Relaxed structures from a DFT study of Si2 adsorbed on Si-terminated tetragonal MoSi2(112)

They can include metastable forms and reference structures, such as a clean host or a free molecule. Learned potentials proposed many of the starting structures, and made any amorphous part.

A slab (Mo24Si62), relaxed in rev-vdW-DF2 with the first 48 atoms held:
86
Lattice="12.8556 0 0 -3.222 9.6417 0 0 0 22.5" pbc="T T F"
Si 3.178 3.18 6
Si 9.606 3.18 6
Si -0.039 6.394 6
Si 6.389 6.394 6
Si 3.172 9.608 6
Si 9.6 9.608 6
Si 5.609 2.397 6.673
Si 12.036 2.397 6.673
Si 2.392 5.611 6.673
Si 8.82 5.611 6.673
Si -0.825 8.825 6.673
Si 5.603 8.825 6.673
Mo 1.581 1.583 7.321
Mo 8.009 1.583 7.321
Mo 4.793 4.797 7.321
Mo 11.22 4.797 7.321
Mo 1.576 8.011 7.321
Mo 8.004 8.011 7.321
Si 3.982 0.769 7.968
Si 10.41 0.769 7.968
Si 0.765 3.983 7.968
Si 7.193 3.983 7.968
Si 3.977 7.197 7.968
Si 10.404 7.197 7.968
Si 3.196 3.199 8.641
Si 9.624 3.199 8.641
Si -0.02 6.413 8.641
Si 6.407 6.413 8.641
Si 3.191 9.627 8.641
Si 9.619 9.627 8.641
Mo 5.597 2.385 9.289
Mo 12.024 2.385 9.289
Mo 2.38 5.599 9.289
Mo 8.808 5.599 9.289
Mo -0.836 8.813 9.289
Mo 5.591 8.813 9.289
Si 1.57 1.571 9.937
Si 7.997 1.571 9.937
Si 4.781 4.785 9.937
Si 11.209 4.785 9.937
Si 1.564 7.999 9.937
Si 7.992 7.999 9.937
Si 4 0.787 10.609
Si 10.428 0.787 10.609
Si 0.784 4.001 10.609
Si 7.212 4.001 10.609
Si 3.995 7.215 10.609
Si 10.423 7.215 10.609
Mo 3.187 3.194 11.279
Mo 9.622 3.184 11.276
Mo -0.023 6.399 11.258
Mo 6.403 6.418 11.296
Mo 3.177 9.619 11.253
Mo 9.609 9.621 11.263
Si -0.822 8.832 11.842
Si 5.618 8.819 11.85
Si 5.613 2.401 11.897
Si 12.02 2.402 11.855
Si 2.4 5.603 11.852
Si 8.804 5.613 11.925
Si 7.987 1.589 12.636
Si 11.239 4.8 12.643
Si 1.579 1.57 12.718
Si 4.787 4.787 12.732
Si 1.559 8.011 12.711
Si 8.009 8.003 12.742
Mo 7.24 4.013 13.147
Mo -2.386 7.239 13.145
Mo 4.015 0.8 13.169
Mo 10.448 0.807 13.173
Mo 0.793 4.026 13.187
Mo 3.994 7.251 13.161
Si 6.35 0.023 13.853
Si 3.15 3.221 13.874
Si -0.066 6.401 13.853
Si 6.265 6.416 13.93
Si 9.613 9.562 13.859
Si 9.527 3.11 14
Si -0.633 2.303 14.322
Si 2.306 5.828 14.334
Si -0.754 8.863 14.318
Si 5.466 9.073 14.314
Si 9.203 5.476 14.447
Si 5.451 2.581 14.463
Si 7.446 2.904 15.656
Si 7.251 5.302 15.716

A slab (Mo24Si62), relaxed in rev-vdW-DF2 with the first 48 atoms held:
86
Lattice="12.8556 0 0 -3.222 9.6417 0 0 0 22.5" pbc="T T F"
Si 3.178 3.18 6
Si 9.606 3.18 6
Si -0.039 6.394 6
Si 6.389 6.394 6
Si 3.172 9.608 6
Si 9.6 9.608 6
Si 5.609 2.397 6.673
Si 12.036 2.397 6.673
Si 2.392 5.611 6.673
Si 8.82 5.611 6.673
Si -0.825 8.825 6.673
Si 5.603 8.825 6.673
Mo 1.581 1.583 7.321
Mo 8.009 1.583 7.321
Mo 4.793 4.797 7.321
Mo 11.22 4.797 7.321
Mo 1.576 8.011 7.321
Mo 8.004 8.011 7.321
Si 3.982 0.769 7.968
Si 10.41 0.769 7.968
Si 0.765 3.983 7.968
Si 7.193 3.983 7.968
Si 3.977 7.197 7.968
Si 10.404 7.197 7.968
Si 3.196 3.199 8.641
Si 9.624 3.199 8.641
Si -0.02 6.413 8.641
Si 6.407 6.413 8.641
Si 3.191 9.627 8.641
Si 9.619 9.627 8.641
Mo 5.597 2.385 9.289
Mo 12.024 2.385 9.289
Mo 2.38 5.599 9.289
Mo 8.808 5.599 9.289
Mo -0.836 8.813 9.289
Mo 5.591 8.813 9.289
Si 1.57 1.571 9.937
Si 7.997 1.571 9.937
Si 4.781 4.785 9.937
Si 11.209 4.785 9.937
Si 1.564 7.999 9.937
Si 7.992 7.999 9.937
Si 4 0.787 10.609
Si 10.428 0.787 10.609
Si 0.784 4.001 10.609
Si 7.212 4.001 10.609
Si 3.995 7.215 10.609
Si 10.423 7.215 10.609
Mo 3.184 3.197 11.278
Mo 9.624 3.192 11.312
Mo -0.027 6.405 11.273
Mo 6.392 6.4 11.272
Mo 3.197 9.63 11.287
Mo 9.608 9.612 11.257
Si 5.61 2.381 11.897
Si 12.036 2.402 11.858
Si 2.397 5.602 11.861
Si 8.826 5.583 11.906
Si -0.828 8.826 11.853
Si 5.588 8.829 11.864
Si 7.997 8.007 12.618
Si 1.569 1.55 12.668
Si 8.031 1.59 12.663
Si 4.788 4.808 12.667
Si 11.235 4.831 12.7
Si 1.559 8.015 12.69
Mo 4.002 0.803 13.159
Mo 10.471 0.765 13.162
Mo 0.786 4.028 13.168
Mo 7.242 4.008 13.2
Mo -2.417 7.253 13.165
Mo 4.034 7.252 13.198
Si 9.801 3.079 13.875
Si 3.025 3.187 13.862
Si -0.068 6.424 13.871
Si 6.358 6.359 13.874
Si 3.117 9.619 13.884
Si 9.619 9.566 13.854
Si -0.523 2.231 14.363
Si 5.23 2.808 14.403
Si 2.28 5.856 14.352
Si 8.661 5.995 14.429
Si 5.789 8.77 14.361
Si -0.751 8.873 14.356
Si 7.258 2.085 15.212
Si 8.672 3.973 15.671

A slab (Mo24Si62), relaxed in rev-vdW-DF2 with the first 48 atoms held:
86
Lattice="12.8556 0 0 -3.222 9.6417 0 0 0 22.5" pbc="T T F"
Si 3.178 3.18 6
Si 9.606 3.18 6
Si -0.039 6.394 6
Si 6.389 6.394 6
Si 3.172 9.608 6
Si 9.6 9.608 6
Si 5.609 2.397 6.673
Si 12.036 2.397 6.673
Si 2.392 5.611 6.673
Si 8.82 5.611 6.673
Si -0.825 8.825 6.673
Si 5.603 8.825 6.673
Mo 1.581 1.583 7.321
Mo 8.009 1.583 7.321
Mo 4.793 4.797 7.321
Mo 11.22 4.797 7.321
Mo 1.576 8.011 7.321
Mo 8.004 8.011 7.321
Si 3.982 0.769 7.968
Si 10.41 0.769 7.968
Si 0.765 3.983 7.968
Si 7.193 3.983 7.968
Si 3.977 7.197 7.968
Si 10.404 7.197 7.968
Si 3.196 3.199 8.641
Si 9.624 3.199 8.641
Si -0.02 6.413 8.641
Si 6.407 6.413 8.641
Si 3.191 9.627 8.641
Si 9.619 9.627 8.641
Mo 5.597 2.385 9.289
Mo 12.024 2.385 9.289
Mo 2.38 5.599 9.289
Mo 8.808 5.599 9.289
Mo -0.836 8.813 9.289
Mo 5.591 8.813 9.289
Si 1.57 1.571 9.937
Si 7.997 1.571 9.937
Si 4.781 4.785 9.937
Si 11.209 4.785 9.937
Si 1.564 7.999 9.937
Si 7.992 7.999 9.937
Si 4 0.787 10.609
Si 10.428 0.787 10.609
Si 0.784 4.001 10.609
Si 7.212 4.001 10.609
Si 3.995 7.215 10.609
Si 10.423 7.215 10.609
Mo 3.187 3.193 11.263
Mo 9.61 3.191 11.253
Mo -0.022 6.397 11.276
Mo 6.398 6.408 11.278
Mo 3.188 9.613 11.257
Mo 9.614 9.632 11.297
Si 5.612 2.404 11.842
Si 12.051 2.391 11.85
Si 2.375 5.616 11.854
Si 8.825 5.615 11.897
Si -0.84 8.826 11.925
Si 5.612 8.817 11.851
Si 11.198 4.803 12.636
Si 1.595 8.013 12.644
Si 1.587 1.575 12.743
Si 7.993 1.584 12.711
Si 4.79 4.784 12.719
Si 7.998 8.001 12.732
Mo 4.048 0.811 13.145
Mo -2.404 7.225 13.147
Mo 10.428 0.824 13.161
Mo 0.804 4.022 13.173
Mo 7.226 4.014 13.169
Mo 4.004 7.241 13.186
Si 3.19 3.134 13.86
Si 9.562 3.237 13.853
Si 6.361 6.436 13.874
Si 3.146 9.616 13.852
Si 9.476 9.629 13.929
Si -0.116 6.325 13.999
Si 5.678 2.437 14.318
Si 11.902 2.644 14.314
Si 2.579 5.517 14.322
Si 5.521 9.038 14.332
Si -0.443 8.691 14.448
Si 8.662 5.794 14.463
Si 10.655 6.118 15.656
Si -2.396 8.514 15.717

A slab (Mo24Si62), relaxed in rev-vdW-DF2 with the first 48 atoms held:
86
Lattice="12.8556 0 0 -3.222 9.6417 0 0 0 22.5" pbc="T T F"
Si 3.178 3.18 6
Si 9.606 3.18 6
Si -0.039 6.394 6
Si 6.389 6.394 6
Si 3.172 9.608 6
Si 9.6 9.608 6
Si 5.609 2.397 6.673
Si 12.036 2.397 6.673
Si 2.392 5.611 6.673
Si 8.82 5.611 6.673
Si -0.825 8.825 6.673
Si 5.603 8.825 6.673
Mo 1.581 1.583 7.321
Mo 8.009 1.583 7.321
Mo 4.793 4.797 7.321
Mo 11.22 4.797 7.321
Mo 1.576 8.011 7.321
Mo 8.004 8.011 7.321
Si 3.982 0.769 7.968
Si 10.41 0.769 7.968
Si 0.765 3.983 7.968
Si 7.193 3.983 7.968
Si 3.977 7.197 7.968
Si 10.404 7.197 7.968
Si 3.196 3.199 8.641
Si 9.624 3.199 8.641
Si -0.02 6.413 8.641
Si 6.407 6.413 8.641
Si 3.191 9.627 8.641
Si 9.619 9.627 8.641
Mo 5.597 2.385 9.289
Mo 12.024 2.385 9.289
Mo 2.38 5.599 9.289
Mo 8.808 5.599 9.289
Mo -0.836 8.813 9.289
Mo 5.591 8.813 9.289
Si 1.57 1.571 9.937
Si 7.997 1.571 9.937
Si 4.781 4.785 9.937
Si 11.209 4.785 9.937
Si 1.564 7.999 9.937
Si 7.992 7.999 9.937
Si 4 0.787 10.609
Si 10.428 0.787 10.609
Si 0.784 4.001 10.609
Si 7.212 4.001 10.609
Si 3.995 7.215 10.609
Si 10.423 7.215 10.609
Mo 3.2 3.203 11.283
Mo 9.619 3.185 11.274
Mo -0.034 6.396 11.257
Mo 6.408 6.41 11.311
Mo 3.18 9.621 11.27
Mo 9.605 9.621 11.271
Si 5.585 2.405 11.891
Si 12.031 2.398 11.861
Si 2.397 5.595 11.867
Si 8.805 5.611 11.91
Si -0.829 8.823 11.853
Si 5.609 8.826 11.855
Si 7.998 1.598 12.649
Si 11.256 4.782 12.641
Si 1.574 1.568 12.7
Si 4.797 4.814 12.659
Si 1.528 7.987 12.67
Si 8.044 8.03 12.704
Mo 4.016 0.793 13.164
Mo 10.433 0.813 13.173
Mo 0.814 4.028 13.185
Mo 7.222 4.021 13.203
Mo -2.398 7.237 13.165
Mo 4.001 7.248 13.169
Si 3.134 9.496 13.848
Si 3.163 3.129 13.881
Si 9.621 3.12 13.874
Si -0.075 6.414 13.858
Si 6.331 6.548 13.87
Si 9.626 9.603 13.868
Si 5.965 2.075 14.408
Si -0.65 2.34 14.362
Si 9.263 5.404 14.428
Si 2.251 5.875 14.366
Si -0.782 8.891 14.357
Si 5.552 9.007 14.357
Si 5.259 4.116 15.213
Si 7.23 5.425 15.669

A slab (Mo24Si62), relaxed in rev-vdW-DF2 with the first 48 atoms held:
86
Lattice="12.8556 0 0 -3.222 9.6417 0 0 0 22.5" pbc="T T F"
Si 3.178 3.18 6
Si 9.606 3.18 6
Si -0.039 6.394 6
Si 6.389 6.394 6
Si 3.172 9.608 6
Si 9.6 9.608 6
Si 5.609 2.397 6.673
Si 12.036 2.397 6.673
Si 2.392 5.611 6.673
Si 8.82 5.611 6.673
Si -0.825 8.825 6.673
Si 5.603 8.825 6.673
Mo 1.581 1.583 7.321
Mo 8.009 1.583 7.321
Mo 4.793 4.797 7.321
Mo 11.22 4.797 7.321
Mo 1.576 8.011 7.321
Mo 8.004 8.011 7.321
Si 3.982 0.769 7.968
Si 10.41 0.769 7.968
Si 0.765 3.983 7.968
Si 7.193 3.983 7.968
Si 3.977 7.197 7.968
Si 10.404 7.197 7.968
Si 3.196 3.199 8.641
Si 9.624 3.199 8.641
Si -0.02 6.413 8.641
Si 6.407 6.413 8.641
Si 3.191 9.627 8.641
Si 9.619 9.627 8.641
Mo 5.597 2.385 9.289
Mo 12.024 2.385 9.289
Mo 2.38 5.599 9.289
Mo 8.808 5.599 9.289
Mo -0.836 8.813 9.289
Mo 5.591 8.813 9.289
Si 1.57 1.571 9.937
Si 7.997 1.571 9.937
Si 4.781 4.785 9.937
Si 11.209 4.785 9.937
Si 1.564 7.999 9.937
Si 7.992 7.999 9.937
Si 4 0.787 10.609
Si 10.428 0.787 10.609
Si 0.784 4.001 10.609
Si 7.212 4.001 10.609
Si 3.995 7.215 10.609
Si 10.423 7.215 10.609
Mo 9.616 3.192 11.25
Mo 3.188 3.189 11.27
Mo -0.026 6.4 11.283
Mo 6.404 6.405 11.281
Mo 3.177 9.619 11.271
Mo 9.614 9.627 11.283
Si 5.602 2.401 11.856
Si 12.025 2.395 11.901
Si 2.389 5.612 11.863
Si 8.813 5.609 11.901
Si -0.833 8.829 11.89
Si 5.616 8.815 11.861
Si 11.203 4.801 12.481
Si 1.588 1.598 12.713
Si 7.985 1.562 12.702
Si 4.793 4.782 12.726
Si 1.611 8.037 12.684
Si 7.998 7.997 12.736
Mo 4.02 0.826 13.191
Mo 10.443 0.804 13.174
Mo 0.764 4.044 13.192
Mo 7.248 4.015 13.184
Mo -2.394 7.21 13.166
Mo 4.021 7.244 13.183
Si 9.59 3.155 13.828
Si 3.188 3.171 13.874
Si 0.037 6.432 13.868
Si 6.353 6.432 13.874
Si 9.644 9.548 13.858
Si 3.156 9.626 13.878
Si 5.704 2.448 14.351
Si 2.598 5.548 14.358
Si -0.641 8.732 14.427
Si 5.538 9.043 14.358
Si -0.579 2.196 14.471
Si 8.636 5.878 14.494
Si -1.415 4.546 14.896
Si 10.459 6.543 15.908
